Relaxed structures from a DFT study of InP (F-43m); in tension along [111]

They can include metastable forms, forms that only their symmetry keeps from distorting, and reference structures, such as a clean host or a free molecule. Many lattices were held, and may come from another functional.

The crystal (InP), relaxed in r2SCAN with its tensile strain held at 1% and its other strains free:
{"group": "R3m", "cell": {"a": 4.167, "c": 10.332}, "sites": [["In", "3a", 0, 0, 0.0006], ["P", "3a", 0, 0, 0.2494]]}

The crystal (InP), relaxed in r2SCAN with its tensile strain held at 2.5% and its other strains free:
{"group": "R3m", "cell": {"a": 4.154, "c": 10.486}, "sites": [["In", "3a", 0, 0, 0.0015], ["P", "3a", 0, 0, 0.2485]]}

The crystal (InP), relaxed in r2SCAN with its tensile strain held at 5% and its other strains free:
{"group": "R3m", "cell": {"a": 4.133, "c": 10.742}, "sites": [["In", "3a", 0, 0, 0.0027], ["P", "3a", 0, 0, 0.2473]]}

The crystal (InP), relaxed in r2SCAN with its tensile strain held at 7.5% and its other strains free:
{"group": "R3m", "cell": {"a": 4.118, "c": 10.997}, "sites": [["In", "3a", 0, 0, 0.9966], ["P", "3a", 0, 0, 0.7534]]}

The crystal (InP), relaxed in r2SCAN with its tensile strain held at 10% and its other strains free:
{"group": "R3m", "cell": {"a": 4.106, "c": 11.253}, "sites": [["In", "3a", 0, 0, 0.0037], ["P", "3a", 0, 0, 0.2463]]}

The crystal (InP), relaxed in r2SCAN with its tensile strain held at 12.5% and its other strains free:
{"group": "R3m", "cell": {"a": 4.096, "c": 11.509}, "sites": [["In", "3a", 0, 0, 0.9964], ["P", "3a", 0, 0, 0.7536]]}

The crystal (InP), relaxed in r2SCAN with its tensile strain held at 15% and its other strains free:
{"group": "R3m", "cell": {"a": 4.093, "c": 11.765}, "sites": [["In", "3a", 0, 0, 0.0027], ["P", "3a", 0, 0, 0.2473]]}

The crystal (InP), relaxed in r2SCAN with its tensile strain held at 17.5% and its other strains free:
{"group": "R3m", "cell": {"a": 4.094, "c": 12.02}, "sites": [["In", "3a", 0, 0, 0.001], ["P", "3a", 0, 0, 0.249]]}

The crystal (InP), relaxed in r2SCAN with its tensile strain held at 20% and its other strains free:
{"group": "R3m", "cell": {"a": 4.101, "c": 12.276}, "sites": [["In", "3a", 0, 0, 0.0016], ["P", "3a", 0, 0, 0.7484]]}

The crystal (InP), relaxed in r2SCAN with its tensile strain held at 18.75% and its other strains free:
{"group": "R3m", "cell": {"a": 4.098, "c": 12.148}, "sites": [["In", "3a", 0, 0, 0.9997], ["P", "3a", 0, 0, 0.2503]]}

The crystal (InP), relaxed in r2SCAN with its tensile strain held at 16.39% and its other strains free:
{"group": "R3m", "cell": {"a": 4.093, "c": 11.907}, "sites": [["In", "3a", 0, 0, 0.0017], ["P", "3a", 0, 0, 0.2483]]}

The crystal (InP), relaxed in PBEsol with its tensile strain held at 1% and its other strains free:
{"group": "R3m", "cell": {"a": 4.147, "c": 10.284}, "sites": [["In", "3a", 0, 0, 0.9993], ["P", "3a", 0, 0, 0.7507]]}

The crystal (InP), relaxed in PBEsol with its tensile strain held at 2.5% and its other strains free:
{"group": "R3m", "cell": {"a": 4.134, "c": 10.437}, "sites": [["In", "3a", 0, 0, 0.9984], ["P", "3a", 0, 0, 0.7516]]}

The crystal (InP), relaxed in PBEsol with its tensile strain held at 5% and its other strains free:
{"group": "R3m", "cell": {"a": 4.113, "c": 10.691}, "sites": [["In", "3a", 0, 0, 0.9972], ["P", "3a", 0, 0, 0.7528]]}

The crystal (InP), relaxed in PBEsol with its tensile strain held at 7.5% and its other strains free:
{"group": "R3m", "cell": {"a": 4.097, "c": 10.946}, "sites": [["In", "3a", 0, 0, 0.9963], ["P", "3a", 0, 0, 0.7537]]}

The crystal (InP), relaxed in PBEsol with its tensile strain held at 10% and its other strains free:
{"group": "R3m", "cell": {"a": 4.083, "c": 11.201}, "sites": [["In", "3a", 0, 0, 0.9959], ["P", "3a", 0, 0, 0.7541]]}

The crystal (InP), relaxed in PBEsol with its tensile strain held at 12.5% and its other strains free:
{"group": "R3m", "cell": {"a": 4.072, "c": 11.455}, "sites": [["In", "3a", 0, 0, 0.9958], ["P", "3a", 0, 0, 0.7542]]}

The crystal (InP), relaxed in PBEsol with its tensile strain held at 15% and its other strains free:
{"group": "R3m", "cell": {"a": 4.067, "c": 11.71}, "sites": [["In", "3a", 0, 0, 0.9965], ["P", "3a", 0, 0, 0.7535]]}

The crystal (InP), relaxed in PBEsol with its tensile strain held at 20% and its other strains free:
{"group": "R3m", "cell": {"a": 4.074, "c": 12.219}, "sites": [["In", "3a", 0, 0, 0.9998], ["P", "3a", 0, 0, 0.2502]]}

The crystal (InP), relaxed in PBEsol with its tensile strain held at 18.75% and its other strains free:
{"group": "R3m", "cell": {"a": 4.07, "c": 12.092}, "sites": [["In", "3a", 0, 0, 0.0011], ["P", "3a", 0, 0, 0.2489]]}

The crystal (InP), relaxed in PBEsol with its tensile strain held at 17.5% and its other strains free:
{"group": "R3m", "cell": {"a": 4.068, "c": 11.964}, "sites": [["In", "3a", 0, 0, 0.998], ["P", "3a", 0, 0, 0.752]]}

The crystal (InP), relaxed in RPBE with its tensile strain held at 1% and its other strains free:
{"group": "R3m", "cell": {"a": 4.246, "c": 10.525}, "sites": [["In", "3a", 0, 0, 0.0006], ["P", "3a", 0, 0, 0.2494]]}

The crystal (InP), relaxed in RPBE with its tensile strain held at 2.5% and its other strains free:
{"group": "R3m", "cell": {"a": 4.235, "c": 10.681}, "sites": [["In", "3a", 0, 0, 0.9987], ["P", "3a", 0, 0, 0.7513]]}

The crystal (InP), relaxed in RPBE with its tensile strain held at 5% and its other strains free:
{"group": "R3m", "cell": {"a": 4.217, "c": 10.942}, "sites": [["In", "3a", 0, 0, 0.9978], ["P", "3a", 0, 0, 0.7522]]}

The crystal (InP), relaxed in RPBE with its tensile strain held at 7.5% and its other strains free:
{"group": "R3m", "cell": {"a": 4.204, "c": 11.203}, "sites": [["In", "3a", 0, 0, 0.0027], ["P", "3a", 0, 0, 0.2473]]}

The crystal (InP), relaxed in RPBE with its tensile strain held at 10% and its other strains free:
{"group": "R3m", "cell": {"a": 4.193, "c": 11.463}, "sites": [["In", "3a", 0, 0, 0.9972], ["P", "3a", 0, 0, 0.7528]]}

The crystal (InP), relaxed in RPBE with its tensile strain held at 12.5% and its other strains free:
{"group": "R3m", "cell": {"a": 4.188, "c": 11.724}, "sites": [["In", "3a", 0, 0, 0.9978], ["P", "3a", 0, 0, 0.7522]]}

The crystal (InP), relaxed in RPBE with its tensile strain held at 17.5% and its other strains free:
{"group": "R3m", "cell": {"a": 4.19, "c": 12.245}, "sites": [["In", "3a", 0, 0, 0.9986], ["P", "3a", 0, 0, 0.2514]]}

The crystal (InP), relaxed in RPBE with its tensile strain held at 16.25% and its other strains free:
{"group": "R3m", "cell": {"a": 4.188, "c": 12.114}, "sites": [["In", "3a", 0, 0, 0.0002], ["P", "3a", 0, 0, 0.7498]]}

The crystal (InP), relaxed in RPBE with its tensile strain held at 15% and its other strains free:
{"group": "R3m", "cell": {"a": 4.187, "c": 11.984}, "sites": [["In", "3a", 0, 0, 0.0007], ["P", "3a", 0, 0, 0.2493]]}
